Computed properties of Ni4Sn3Sb (Cm)

Ni4Sn3Sb was derived from Ni4Sn3Sb (Pmm2; itself a constructed crystal) by rearranging the Sn and Sb atoms into a pattern of space group Imm2.

PBEsol: plane-wave DFT (VASP), gave the structure
SevenNet-0: machine-learned potential, relaxed for itself
r2SCAN: meta-GGA DFT (VASP), relaxed for itself

Computing times, on virtual CPUs of a shared Intel Xeon server
Method | k-points | One run
PBEsol (VASP) | 6×6×11 | 2.6 min on 2 CPUs
r2SCAN (VASP) | 6×6×11 | 3.1 min on 16 CPUs
SevenNet-0 | n/a | under 1 s on 1 CPU
One run is the wall time to compute the 8-atom cell from scratch, at fixed geometry with those k-points, plus any analysis of its bands, orbitals and charges, which differs between methods.

The relaxed crystal lies within 0.1 Å of the higher symmetry Imm2. In a test of crystals so near a higher symmetry, about one in twenty had stopped over 1 meV per atom short of its minimum. The properties listed below are for a state with no moment on Ni. The density of states is a broadened average over interpolated bands, and can be 20% or more from the value at the Fermi level itself.

Formation energy (eV/atom): PBEsol gives −0.332, SevenNet-0 gives −0.279, r2SCAN gives −0.249
Volume per atom (Å³): PBEsol gives 16.73, SevenNet-0 gives 17.38, r2SCAN gives 17.00
Bulk modulus (GPa): SevenNet-0 gives 113
Density of states at E_F (states/eV per atom): PBEsol gives 0.48, r2SCAN gives 0.46

It has no band gap in PBEsol, and the states at the Fermi level are mainly Ni d.

At 0 K, SevenNet-0 finds no imaginary vibration in a supercell of 64 atoms.

The crystal is monoclinic (Cm). Its primitive cell in extended XYZ format, in Å:
8
Lattice="-3.9177 -5.0133 -0.001 -3.9177 5.0133 -0.001 1.9588 0 -3.4068" pbc="T T T"
Ni -3.945 -3.745 -0.021
Ni -1.931 1.255 -3.399
Ni -3.945 -1.264 -0.021
Ni -1.931 3.763 -3.399
Sn -5.876 0.045 -1.148
Sn -1.958 -0.041 -1.147
Sn -3.914 2.509 -2.273
Sb -3.923 -2.504 -2.275